Relaxed structures from a DFT study of these cases:
- bis(ethylcyclopentadienyl)ruthenium adsorbed on a full inhibitor layer of butyltrihydroxysilane (bound by Si(nBu)(OH)3 → SiC4H11O3* + H*; 2.8 per nm²) on methylated amorphous SiO2 (a model of SiOCH), with 2.8 Si-CH3 and 1.4 OH per nm²
- the reaction [C4H10O3Si]H* + Ru(EtCp)2 → [C4H10O3Si]Ru(EtCp)* + EtCpH (Ru(EtCp)2 = bis(ethylcyclopentadienyl)ruthenium) at a full inhibitor layer of butyltrihydroxysilane (bound by Si(nBu)(OH)3 → SiC4H11O3* + H*; 2.8 per nm²) on methylated amorphous SiO2 (a model of SiOCH), with 2.8 Si-CH3 and 1.4 OH per nm²
- the reaction O-H* + Ru(EtCp)2 → O-Ru(EtCp)* + EtCpH (Ru(EtCp)2 = bis(ethylcyclopentadienyl)ruthenium) at a full inhibitor layer of butyltrihydroxysilane (bound by Si(nBu)(OH)3 → SiC4H11O3* + H*; 2.8 per nm²) on methylated amorphous SiO2 (a model of SiOCH), with 2.8 Si-CH3 and 1.4 OH per nm²
- bis(ethylcyclopentadienyl)ruthenium adsorbed on a full inhibitor layer of butyltrihydroxysilane (bound by Si(nBu)(OH)3 → SiC4H11O3* + H*; 2.8 per nm²), less one molecule per cell, on methylated amorphous SiO2 (a model of SiOCH), with 2.8 Si-CH3 and 1.4 OH per nm²
- the reaction [C4H10O3Si]H* + Ru(EtCp)2 → [C4H10O3Si]Ru(EtCp)* + EtCpH (Ru(EtCp)2 = bis(ethylcyclopentadienyl)ruthenium) at a full inhibitor layer of butyltrihydroxysilane (bound by Si(nBu)(OH)3 → SiC4H11O3* + H*; 2.8 per nm²), less one molecule per cell, on methylated amorphous SiO2 (a model of SiOCH), with 2.8 Si-CH3 and 1.4 OH per nm²
- the reaction O-H* + Ru(EtCp)2 → O-Ru(EtCp)* + EtCpH (Ru(EtCp)2 = bis(ethylcyclopentadienyl)ruthenium) at a full inhibitor layer of butyltrihydroxysilane (bound by Si(nBu)(OH)3 → SiC4H11O3* + H*; 2.8 per nm²), less one molecule per cell, on methylated amorphous SiO2 (a model of SiOCH), with 2.8 Si-CH3 and 1.4 OH per nm²

They can include metastable forms and reference structures, such as a clean host or a free molecule. Learned potentials proposed many of the starting structures, and made any amorphous part.

A slab (C34H86O68RuSi33), relaxed in r2SCAN+rVV10 with the first 34 atoms held:
222
Lattice="12.0481 0 0 -0.1842 12.0409 0 0 0 35" pbc="T T F"
H 6.495 8.504 6
H 1.397 2.37 6.221
H 5.891 4.253 6.189
H 11.44 11.547 6.236
O 0.269 11.591 6.618
O 0.771 2.226 6.933
O 8.161 3.645 7.092
H 10.633 4.226 7.212
Si 6.606 3.958 7.436
Si 6.571 8.685 7.449
Si 0.771 0.764 7.654
O 7.192 10.182 7.743
H 2.94 4.14 7.884
Si 9.444 3.98 8.027
O 5.941 2.668 8.147
O 7.549 7.546 8.092
O 5.076 8.57 8.086
O 2.237 0.405 8.21
O 6.488 5.182 8.481
O 9.145 0.083 8.704
O 11.695 0.874 8.784
O 9.067 5.368 8.81
O 3.884 10.753 8.875
O 9.703 2.679 8.951
Si 7.654 6.183 8.968
Si 7.948 10.878 9.001
Si 3.326 0.06 9.346
Si 10.2 1.178 9.301
Si 4.285 9.267 9.312
O 8.806 9.659 9.647
O 2.968 8.441 9.835
O 6.863 11.426 10.101
O 5.329 9.28 10.562
O 2.308 11.819 10.685
Si 2.957 4.274 9.351
O 4.46 1.164 9.647
Si 5.33 2.518 9.634
O 2.907 5.861 9.56
O 4.347 3.74 9.992
O 1.763 3.513 10.154
O 7.334 6.466 10.523
Si 2.884 7.045 10.631
O 6.556 2.61 10.675
O 10.242 1.028 10.909
Si 9.213 9.505 11.222
O 10.746 9.9 11.449
O 1.509 6.952 11.452
O 11.679 3.11 11.573
O 4.218 7.029 11.567
Si 1.234 3.25 11.673
O 9.021 3.2 11.717
Si 7.108 11.559 11.71
O 9.026 7.989 11.785
Si 10.356 2.28 11.937
Si 7.553 2.538 11.935
Si 5.038 8.401 11.92
Si 7.705 7.064 11.972
Si 1.955 0.237 12.137
O 8.24 10.472 12.085
O 7.823 0.972 12.193
O 1.908 1.875 12.256
H 10.878 6.749 12.417
O 0.278 11.723 12.36
O 6.468 7.959 12.532
O 1.553 4.563 12.594
O 5.811 11.36 12.641
O 11.398 5.991 12.708
Si 0.968 6.088 12.715
Si 11.507 10.402 12.795
H 4.103 4.108 12.895
O 4.102 9.242 12.901
H 7.609 5.064 13.047
O 8.083 5.916 13.052
O 6.945 3.31 13.218
O 2.688 11.529 13.229
O 0.361 9.15 13.275
O 10.413 1.734 13.459
C 4.404 4.183 13.942
Si 3.417 10.269 13.945
O 1.486 6.891 14.041
O 10.495 10.74 14.011
H 10.121 11.628 13.991
O 5.292 1.432 14.066
H 4.783 5.199 14.095
Si 5.666 11.947 14.188
Si 5.728 2.985 14.306
Si 1.136 8.42 14.501
H 3.527 4.059 14.575
H 9.01 5.615 14.577
O 11.687 3.702 14.746
O 2.438 9.327 14.813
H 8.101 0.589 14.928
Si 10.813 2.333 14.927
H 11.191 4.53 14.853
O 4.55 10.969 14.858
H 7.696 10.872 15.053
C 7.207 11.841 15.183
H 7.579 7.905 15.328
H 1.252 3.891 15.505
O 9.355 5.34 15.451
O 11.685 1.198 15.625
H 9.213 3.615 15.713
O 9.462 2.664 15.768
O 6.364 3.158 15.775
O 0.225 8.414 15.828
H 6.602 6.585 15.988
O 1.97 3.999 16.16
C 7.414 7.284 16.212
H 6.956 11.951 16.242
H 0.42 10.404 16.35
H 4.042 6.764 16.476
H 5.139 9.157 16.544
O 0.911 11.215 16.524
Si 8.934 6.369 16.692
H 1.865 2.186 16.87
O 0.389 6.014 16.902
H 2.606 7.642 16.929
Si 0.325 0.533 16.964
O 10.168 7.381 16.973
H 7.082 7.935 17.021
H 4.612 1.04 17.058
H 8.405 2.199 17.096
Si 11.784 7.487 17.102
H 9.194 11.734 17.129
H 3.645 9.849 17.157
C 3.454 7.086 17.344
Si 6.275 2.846 17.386
Si 1.534 4.968 17.417
O 1.47 1.569 17.511
C 4.568 9.347 17.455
H 10.236 10.395 17.536
O 7.727 2.185 17.798
C 4.905 1.709 17.876
C 9.816 11.329 17.934
O 8.662 5.443 18
H 7.365 10.086 17.963
H 4.019 2.32 18.089
C 2.967 5.87 18.137
H 5.14 10.043 18.07
O 6.047 4.248 18.183
H 6.812 4.842 18.192
C 4.265 8.057 18.194
C 11.117 0.273 18.285
H 3.801 5.186 18.33
H 0.977 3.072 18.505
H 5.186 7.567 18.528
H 10.685 1.237 18.586
O 0.808 4.029 18.555
H 8.521 8.941 18.644
C 0.222 8.328 18.662
H 1.29 8.558 18.678
H 11.73 9.271 18.779
C 7.971 9.864 18.846
H 6.057 0.165 18.852
H 3.369 11.632 18.882
C 5.263 0.873 19.116
H 2.636 6.203 19.129
H 3.699 8.281 19.106
C 8.937 11.001 19.137
H 8.54 3.026 19.163
H 11.462 11.95 19.173
H 11.522 4.809 19.277
H 8.393 11.904 19.434
Si 9.288 5.14 19.523
H -0.021 7.69 19.513
O 10.871 5.485 19.556
C 4.069 0.119 19.692
H 7.29 9.676 19.679
O 9.019 3.566 19.82
H 5.691 1.515 19.897
H 6.536 6.532 19.891
H 9.578 10.735 19.985
H 3.357 0.85 20.09
H 1.183 1.076 20.135
H 3.578 3.666 20.321
H 5.007 10.447 20.414
H 8.866 7.282 20.56
H 11.172 2.706 20.815
H 1.527 5.353 20.833
C 8.503 6.264 20.761
C 4.286 11.18 20.786
C 6.977 6.262 20.859
C 0.829 1.275 21.135
H 6.615 5.251 21.077
H 4.444 7.396 21.13
H 3.425 10.625 21.165
C 3.205 3.942 21.297
C 11.806 2.151 21.493
C 2.135 4.851 21.568
H 4.749 11.698 21.63
H 8.934 5.996 21.734
H 6.781 8.244 21.664
C 6.457 7.228 21.92
H 0.411 7.16 22.068
C 4.944 7.184 22.078
H 11.48 5.712 22.244
C 1.375 0.731 22.339
Ru 1.62 2.888 22.345
H 2.201 0.04 22.409
H 4.611 6.197 22.405
C 3.707 3.474 22.55
H 4.517 2.772 22.687
C -0.035 6.485 22.802
H 4.596 7.917 22.809
C 11.681 2.154 22.92
H 6.937 6.992 22.877
C 1.971 4.957 22.986
H 10.516 3.889 23.292
C 0.639 1.274 23.436
H 11.288 7.058 23.382
H 9.665 2.384 23.533
C 2.943 4.093 23.588
C 10.629 2.88 23.7
C 1.029 5.875 23.705
H 1.614 6.68 24.168
H 0.816 1.06 24.479
H 0.557 5.336 24.53
H 3.08 3.947 24.65
C 10.909 2.947 25.196
H 11.899 3.365 25.387
H 10.876 1.954 25.648
H 10.17 3.568 25.704

A slab (C34H86O68RuSi33), relaxed in r2SCAN+rVV10 with the first 34 atoms held:
222
Lattice="12.0481 0 0 -0.1842 12.0409 0 0 0 35" pbc="T T F"
H 6.495 8.504 6
H 1.397 2.37 6.221
H 5.891 4.253 6.189
H 11.44 11.547 6.236
O 0.269 11.591 6.618
O 0.771 2.226 6.933
O 8.161 3.645 7.092
H 10.633 4.226 7.212
Si 6.606 3.958 7.436
Si 6.571 8.685 7.449
Si 0.771 0.764 7.654
O 7.192 10.182 7.743
H 2.94 4.14 7.884
Si 9.444 3.98 8.027
O 5.941 2.668 8.147
O 7.549 7.546 8.092
O 5.076 8.57 8.086
O 2.237 0.405 8.21
O 6.488 5.182 8.481
O 9.145 0.083 8.704
O 11.695 0.874 8.784
O 9.067 5.368 8.81
O 3.884 10.753 8.875
O 9.703 2.679 8.951
Si 7.654 6.183 8.968
Si 7.948 10.878 9.001
Si 3.326 0.06 9.346
Si 10.2 1.178 9.301
Si 4.285 9.267 9.312
O 8.806 9.659 9.647
O 2.968 8.441 9.835
O 6.863 11.426 10.101
O 5.329 9.28 10.562
O 2.308 11.819 10.685
Si 2.958 4.278 9.35
O 2.929 5.866 9.548
O 4.462 1.162 9.648
Si 5.33 2.517 9.634
O 4.343 3.735 9.992
O 1.759 3.533 10.162
O 7.336 6.468 10.523
Si 2.887 7.042 10.627
O 6.555 2.616 10.676
O 10.239 1.024 10.908
Si 9.218 9.51 11.221
O 1.506 6.926 11.435
O 10.754 9.9 11.441
O 11.676 3.102 11.577
O 4.214 7.034 11.573
O 9.022 3.201 11.719
Si 1.229 3.251 11.677
Si 7.113 11.563 11.71
O 9.027 7.996 11.785
Si 10.351 2.274 11.938
Si 7.552 2.546 11.937
Si 5.038 8.405 11.922
Si 7.707 7.069 11.971
Si 1.96 0.241 12.137
O 8.253 10.482 12.084
O 7.819 0.979 12.192
O 1.913 1.878 12.25
H 10.881 6.759 12.423
O 0.282 11.726 12.363
O 6.469 7.963 12.531
O 1.533 4.554 12.616
O 11.4 6.007 12.731
Si 0.97 6.087 12.717
O 5.824 11.356 12.65
H 4.094 3.991 12.781
Si 11.528 10.391 12.783
O 4.104 9.25 12.901
H 7.619 5.071 13.054
O 8.088 5.925 13.053
O 6.947 3.323 13.219
O 0.403 9.142 13.232
O 2.698 11.543 13.231
O 10.406 1.718 13.456
C 4.353 4.121 13.833
Si 3.426 10.281 13.946
H 4.677 5.159 13.959
O 1.523 6.895 14.025
O 10.532 10.697 14.02
O 5.343 1.425 14.104
H 10.187 11.596 14.061
Si 5.696 11.932 14.204
Si 5.714 3 14.291
H 3.462 3.98 14.443
Si 1.157 8.422 14.478
H 8.998 5.673 14.592
O 11.617 3.656 14.834
O 2.443 9.343 14.815
H 8.15 0.51 14.922
Si 10.678 2.323 14.948
O 4.558 10.974 14.863
H 11.151 4.5 14.958
H 7.698 10.801 15.058
C 7.238 11.783 15.19
H 7.593 7.94 15.308
H 1.227 3.88 15.502
O 9.32 5.386 15.47
H 9.07 3.672 15.635
O 11.402 1.144 15.736
O 9.267 2.708 15.654
O 6.284 3.279 15.77
O 0.218 8.413 15.783
O 1.955 4.007 16.14
H 6.573 6.731 16.1
C 7.435 7.388 16.238
H 0.315 10.439 16.224
H 6.999 11.905 16.25
H 3.959 6.735 16.423
H 5.145 9.045 16.429
O 0.799 11.237 16.47
Si 8.928 6.429 16.709
H 1.787 2.126 16.829
H 4.457 1.237 16.936
O 0.384 6.027 16.882
Si 0.187 0.507 17.002
H 8.279 2.211 17.027
O 10.18 7.422 16.971
H 2.579 7.651 16.972
H 7.186 8.111 17.016
Si 11.797 7.509 17.081
H 3.718 9.804 17.115
C 3.434 7.065 17.329
Si 6.192 2.92 17.374
Si 1.519 4.969 17.401
C 4.635 9.271 17.368
H 9.138 11.567 17.425
O 1.314 1.591 17.486
C 4.765 1.831 17.807
O 7.622 2.191 17.75
H 10.249 10.264 17.789
H 5.267 9.955 17.936
H 3.911 2.475 18.05
O 8.646 5.52 18.026
C 2.957 5.853 18.129
C 4.319 8.003 18.136
O 6.038 4.313 18.203
H 6.815 4.894 18.189
C 9.829 11.196 18.19
H 3.789 5.163 18.308
C 11.124 0.181 18.435
H 0.876 3.07 18.415
H 5.232 7.475 18.434
H 0.521 9.427 18.413
O 0.799 4.035 18.544
H 7.345 10.001 18.457
H 3.248 11.593 18.505
C 0.259 8.387 18.618
H 5.876 0.223 18.734
H 10.689 1.128 18.783
C 5.044 0.891 18.99
H 8.579 3.009 19.049
H 8.549 8.825 18.991
H 2.635 6.181 19.128
H 1.126 7.914 19.082
H 3.798 8.255 19.067
H 11.551 4.87 19.251
H 11.497 8.361 19.349
C 8.042 9.756 19.263
H 11.576 11.873 19.258
C 3.829 0.062 19.39
Si 9.327 5.11 19.5
O 10.892 5.535 19.539
C 9.049 10.878 19.462
O 9.173 3.5 19.647
H 3.04 0.738 19.732
H 8.541 11.788 19.802
H 5.38 1.471 19.858
H 6.799 6.96 19.892
H 0.817 1.585 20.175
H 7.454 9.568 20.165
H 4.748 10.397 20.15
H 9.757 10.606 20.253
H 2.611 4.166 20.496
C 3.97 11.091 20.48
H 6.468 5.386 20.576
C 7.006 6.322 20.761
H 3.094 10.499 20.758
C 8.511 6.072 20.854
H 9.038 7.032 20.938
H 0.17 2.965 21.032
H 4.824 8.068 21.057
C 0.719 2.029 21.174
C 2.913 3.427 21.223
H 0.293 7.315 21.336
H 1.67 6.207 21.363
H 4.333 11.593 21.379
H 10.958 0.955 21.67
C 2.094 2.343 21.676
H 5.011 4.023 21.741
H 4.352 6.486 21.688
H 8.742 5.536 21.784
C 4.18 3.349 21.879
C 4.973 7.366 21.88
C 1.02 6.828 21.984
C 6.442 6.991 22.011
H 0.389 0.098 22.115
C 11.969 1.085 22.06
H 7.035 7.887 22.231
H 11.696 5.262 22.518
H 1.637 7.599 22.45
C 2.874 1.589 22.613
C 4.156 2.211 22.741
H 4.602 7.844 22.789
H 6.582 6.318 22.866
C 0.311 5.971 23.023
H 2.55 0.704 23.138
H 11.898 1.476 23.076
H 4.963 1.877 23.374
Ru 2.608 3.608 23.376
H 11.711 6.61 23.636
C 1.229 5.215 23.93
H 3.114 6.427 23.963
C 2.56 5.574 24.321
H -0.055 3.504 24.577
C 0.891 4.022 24.645
C 3.033 4.612 25.265
C 1.998 3.649 25.466
H 4 4.613 25.743
H 2.044 2.794 26.123

A slab (C34H86O68RuSi33), relaxed in r2SCAN+rVV10 with the first 34 atoms held:
222
Lattice="12.0481 0 0 -0.1842 12.0409 0 0 0 35" pbc="T T F"
H 6.495 8.504 6
H 1.397 2.37 6.221
H 5.891 4.253 6.189
H 11.44 11.547 6.236
O 0.269 11.591 6.618
O 0.771 2.226 6.933
O 8.161 3.645 7.092
H 10.633 4.226 7.212
Si 6.606 3.958 7.436
Si 6.571 8.685 7.449
Si 0.771 0.764 7.654
O 7.192 10.182 7.743
H 2.94 4.14 7.884
Si 9.444 3.98 8.027
O 5.941 2.668 8.147
O 7.549 7.546 8.092
O 5.076 8.57 8.086
O 2.237 0.405 8.21
O 6.488 5.182 8.481
O 9.145 0.083 8.704
O 11.695 0.874 8.784
O 9.067 5.368 8.81
O 3.884 10.753 8.875
O 9.703 2.679 8.951
Si 7.654 6.183 8.968
Si 7.948 10.878 9.001
Si 3.326 0.06 9.346
Si 10.2 1.178 9.301
Si 4.285 9.267 9.312
O 8.806 9.659 9.647
O 2.968 8.441 9.835
O 6.863 11.426 10.101
O 5.329 9.28 10.562
O 2.308 11.819 10.685
Si 2.956 4.275 9.351
O 4.458 1.165 9.647
Si 5.328 2.518 9.632
O 2.901 5.861 9.56
O 4.347 3.742 9.99
O 1.765 3.512 10.156
O 7.336 6.465 10.524
Si 2.887 7.045 10.632
O 6.553 2.608 10.673
O 10.24 1.028 10.909
Si 9.215 9.506 11.221
O 10.747 9.902 11.449
O 1.519 6.956 11.464
O 11.678 3.109 11.568
O 4.227 7.025 11.559
Si 1.233 3.25 11.675
O 9.016 3.202 11.708
Si 7.108 11.556 11.71
O 9.029 7.989 11.783
Si 10.352 2.285 11.933
Si 7.552 2.536 11.93
Si 5.041 8.399 11.919
Si 7.708 7.064 11.972
Si 1.956 0.235 12.139
O 8.241 10.471 12.085
O 7.82 0.97 12.192
O 1.908 1.874 12.257
H 10.874 6.752 12.387
O 0.279 11.722 12.363
O 6.472 7.961 12.532
O 1.545 4.562 12.598
O 5.812 11.35 12.641
O 11.39 5.993 12.683
Si 0.959 6.088 12.717
Si 11.504 10.404 12.797
H 4.096 4.063 12.873
O 4.096 9.233 12.899
H 7.619 5.066 13.052
O 8.088 5.92 13.055
O 6.943 3.306 13.214
O 2.69 11.525 13.23
O 0.351 9.15 13.283
O 10.404 1.747 13.458
C 4.388 4.151 13.921
Si 3.415 10.261 13.945
O 10.489 10.746 14.01
H 10.13 11.641 13.998
O 5.301 1.416 14.073
H 4.747 5.174 14.071
O 1.462 6.888 14.051
Si 5.671 11.929 14.191
Si 5.727 2.973 14.298
H 3.508 4.016 14.549
Si 1.124 8.42 14.51
H 9.03 5.642 14.585
O 11.659 3.717 14.77
O 2.433 9.322 14.815
H 8.109 0.563 14.922
Si 10.798 2.337 14.93
H 11.15 4.533 14.92
O 4.553 10.952 14.86
H 7.702 10.847 15.044
C 7.215 11.816 15.179
H 7.57 7.9 15.368
H 1.248 3.932 15.518
O 9.372 5.36 15.457
O 11.67 1.189 15.609
H 9.182 3.594 15.729
O 9.443 2.648 15.777
O 6.365 3.165 15.764
O 0.218 8.426 15.842
H 6.596 6.598 16.067
O 1.967 4.033 16.172
H 6.969 11.924 16.24
C 7.422 7.289 16.262
H 0.403 10.419 16.365
H 4.08 6.742 16.572
O 0.892 11.226 16.563
Si 8.948 6.369 16.714
H 5.156 9.171 16.651
H 1.842 2.212 16.845
O 0.387 6.033 16.93
Si 0.304 0.555 16.966
H 4.603 1.036 17.004
O 10.169 7.393 17.01
H 2.631 7.628 16.965
H 8.362 2.143 17.099
Si 11.785 7.507 17.125
H 7.119 7.953 17.073
H 3.623 9.827 17.203
H 9.186 11.716 17.156
Si 6.248 2.836 17.37
Si 1.523 4.978 17.446
C 3.464 7.076 17.416
O 1.444 1.606 17.492
C 4.547 9.352 17.54
H 10.236 10.417 17.658
C 4.826 1.747 17.809
O 7.675 2.129 17.792
H 3.938 2.385 17.892
O 8.69 5.411 18
C 9.803 11.369 17.992
H 7.315 10.192 18.067
O 6.054 4.24 18.172
H 6.831 4.819 18.171
C 2.947 5.867 18.201
H 5.078 10.066 18.171
C 11.089 0.348 18.288
C 4.248 8.06 18.278
H 3.768 5.177 18.424
H 10.639 1.324 18.512
H 0.938 3.065 18.482
O 0.782 4.024 18.56
H 5.171 7.585 18.633
C 0.233 8.349 18.68
H 1.302 8.572 18.692
H 3.23 11.661 18.728
H 8.443 9.041 18.782
H 11.748 9.295 18.801
H 5.866 0.277 19.005
C 7.919 9.987 18.954
C 5.03 0.978 19.125
H 8.533 2.976 19.133
H 11.616 0.056 19.205
H 2.584 6.201 19.183
H 3.664 8.281 19.18
C 8.913 11.11 19.203
H 11.519 4.806 19.322
Si 9.291 5.082 19.528
H -0.009 7.712 19.533
H 8.388 12.036 19.459
C 3.782 0.221 19.566
O 10.863 5.467 19.626
H 2.992 0.945 19.791
O 9.085 3.486 19.754
H 7.238 9.846 19.796
H 5.335 1.67 19.921
H 6.434 6.208 19.897
H 3.124 3.343 20.113
H 9.544 10.866 20.065
H 8.702 7.199 20.518
H 11.263 2.233 20.607
H 4.628 10.638 20.578
C 8.428 6.161 20.755
C 3.845 11.376 20.779
H 1.086 0.264 20.855
C 6.908 6.039 20.871
H 1.317 5.177 20.951
C 2.937 3.634 21.136
H 4.288 6.934 21.098
H 2.944 10.83 21.069
H 6.635 5.016 21.156
C 11.706 1.866 21.522
H 6.534 8.044 21.539
C 1.994 4.614 21.576
H 4.16 11.967 21.643
C 0.632 0.827 21.657
H 8.886 5.961 21.732
C 6.312 7.023 21.872
C 4.812 6.843 22.053
H 8.687 2.41 22.213
H 4.359 2.347 22.298
C 3.592 3.108 22.291
Ru 1.454 2.694 22.422
H 10.434 4.192 22.357
H 4.581 5.853 22.451
H 4.396 7.587 22.736
C 11.389 2.364 22.827
H 6.82 6.903 22.836
C 0.922 0.673 23.048
C 2.061 4.707 23.003
C 10.371 3.417 23.128
C 8.949 2.855 23.174
H 8.224 3.643 23.39
C 3.051 3.764 23.441
H 0.315 5.843 23.373
H 1.442 12.016 23.475
C 0.124 1.617 23.766
C 1.289 5.675 23.843
H 1.806 6.643 23.822
H 8.858 2.088 23.946
H 10.615 3.899 24.079
H 3.337 3.577 24.465
H 0.117 1.756 24.838
H 0.625 4.257 25.336
C 1.104 5.237 25.29
H 2.062 5.163 25.808
H 0.488 5.951 25.838

A slab (C20H68O68Si33), relaxed in r2SCAN+rVV10 with the first 34 atoms held:
189
Lattice="12.0481 0 0 -0.1842 12.0409 0 0 0 30" pbc="T T F"
H 6.495 8.504 6
H 1.397 2.37 6.221
H 5.891 4.253 6.189
H 11.44 11.547 6.236
O 0.269 11.591 6.618
O 0.771 2.226 6.933
O 8.161 3.645 7.092
H 10.633 4.226 7.212
Si 6.606 3.958 7.436
Si 6.571 8.685 7.449
Si 0.771 0.764 7.654
O 7.192 10.182 7.744
H 2.94 4.14 7.884
Si 9.444 3.98 8.027
O 5.941 2.668 8.148
O 7.549 7.546 8.092
O 5.076 8.57 8.086
O 2.237 0.405 8.21
O 6.488 5.182 8.481
O 9.145 0.083 8.704
O 11.695 0.874 8.784
O 9.067 5.368 8.81
O 3.884 10.753 8.875
O 9.703 2.679 8.951
Si 7.654 6.183 8.968
Si 7.948 10.878 9.001
Si 3.326 0.06 9.346
Si 10.2 1.178 9.301
Si 4.285 9.267 9.312
O 8.806 9.659 9.647
O 2.968 8.441 9.835
O 6.863 11.426 10.101
O 5.329 9.28 10.562
O 2.308 11.819 10.685
Si 2.958 4.275 9.351
O 4.458 1.165 9.647
Si 5.329 2.517 9.632
O 2.906 5.862 9.558
O 4.349 3.741 9.991
O 1.767 3.515 10.158
O 7.334 6.467 10.523
Si 2.888 7.044 10.632
O 6.558 2.604 10.669
O 10.239 1.027 10.91
Si 9.214 9.505 11.221
O 10.746 9.903 11.448
O 1.52 6.952 11.463
O 11.679 3.106 11.567
O 4.227 7.026 11.56
Si 1.233 3.249 11.675
O 9.019 3.198 11.717
Si 7.109 11.556 11.71
O 9.029 7.989 11.783
Si 10.355 2.281 11.937
Si 7.553 2.535 11.93
Si 5.041 8.4 11.919
Si 7.706 7.065 11.971
Si 1.956 0.236 12.138
O 8.243 10.472 12.085
O 7.821 0.97 12.196
O 1.909 1.874 12.256
H 10.873 6.753 12.385
O 0.279 11.723 12.361
O 6.471 7.961 12.532
O 1.54 4.56 12.601
O 5.813 11.346 12.641
O 11.388 5.993 12.679
Si 0.957 6.087 12.716
Si 11.506 10.403 12.795
H 4.076 4.057 12.867
O 4.094 9.232 12.899
H 7.614 5.065 13.049
O 8.087 5.917 13.049
O 6.935 3.31 13.207
O 2.688 11.524 13.229
O 0.355 9.148 13.276
O 10.416 1.744 13.462
C 4.374 4.147 13.913
Si 3.413 10.26 13.945
O 10.496 10.744 14.011
H 10.145 11.641 14.009
O 5.298 1.416 14.066
H 4.732 5.172 14.06
O 1.46 6.886 14.05
Si 5.669 11.93 14.189
Si 5.718 2.975 14.288
H 3.499 4.012 14.547
Si 1.122 8.419 14.507
H 9.039 5.648 14.559
O 11.653 3.708 14.8
O 2.43 9.322 14.815
H 8.105 0.566 14.925
Si 10.774 2.337 14.943
H 11.144 4.525 14.947
O 4.549 10.955 14.858
H 7.695 10.851 15.057
C 7.209 11.821 15.184
H 7.569 7.931 15.338
O 9.375 5.371 15.436
H 1.255 3.958 15.554
O 11.605 1.179 15.656
H 9.148 3.608 15.701
O 9.4 2.661 15.752
O 6.353 3.173 15.754
O 0.214 8.425 15.836
H 6.599 6.596 15.974
O 1.964 4.054 16.219
C 7.407 7.294 16.211
H 6.959 11.937 16.242
H 0.422 10.436 16.354
O 0.902 11.249 16.549
H 4.047 6.717 16.61
H 5.127 9.129 16.598
Si 8.932 6.382 16.684
H 1.83 2.235 16.85
Si 0.298 0.559 16.987
H 4.551 1.078 16.974
O 0.37 6.041 16.951
O 10.15 7.408 16.988
H 2.612 7.633 16.989
H 7.07 7.93 17.031
H 8.342 2.165 17.1
Si 11.765 7.518 17.121
H 3.625 9.831 17.176
H 9.203 11.791 17.203
Si 6.227 2.849 17.36
C 3.441 7.082 17.449
O 1.425 1.63 17.494
Si 1.503 4.994 17.493
C 4.548 9.346 17.498
H 10.225 10.437 17.605
C 4.807 1.756 17.797
O 7.654 2.148 17.791
H 3.93 2.397 17.938
O 8.655 5.43 17.97
H 7.344 10.193 17.997
C 9.818 11.374 18.008
H 6.799 4.838 18.146
H 5.112 10.065 18.093
O 6.023 4.258 18.151
C 2.909 5.899 18.262
C 4.245 8.078 18.276
C 11.133 0.307 18.351
H 0.891 3.073 18.465
H 3.722 5.211 18.518
O 0.778 4.031 18.608
H 5.168 7.603 18.63
H 10.713 1.273 18.658
C 0.199 8.381 18.67
H 1.261 8.634 18.674
H 8.452 9.008 18.684
H 3.209 11.657 18.714
H 11.689 9.313 18.783
H 5.865 0.225 18.896
C 7.93 9.947 18.886
C 5.051 0.937 19.075
H 8.507 3.013 19.137
H 2.517 6.262 19.222
H 3.675 8.331 19.179
C 8.925 11.053 19.201
H 11.507 11.979 19.221
H 11.482 4.85 19.325
Si 9.253 5.123 19.506
H -0.024 7.746 19.529
H 8.402 11.965 19.508
C 3.81 0.188 19.55
O 10.821 5.52 19.587
H 7.232 9.775 19.709
H 3.04 0.916 19.826
O 9.037 3.537 19.765
H 6.392 6.228 19.842
H 5.405 1.593 19.88
H 9.552 10.754 20.049
H 4.647 10.537 20.446
H 8.625 7.251 20.477
C 8.375 6.209 20.718
C 3.919 11.305 20.724
C 6.859 6.041 20.816
H 4.213 6.857 21.017
H 6.619 5 21.059
H 3.018 10.795 21.07
H 6.401 8.004 21.559
H 4.336 11.858 21.569
H 8.832 6.021 21.698
C 6.212 6.962 21.844
C 4.714 6.724 21.979
H 4.509 5.706 22.315
H 4.258 7.411 22.693
H 6.702 6.819 22.813
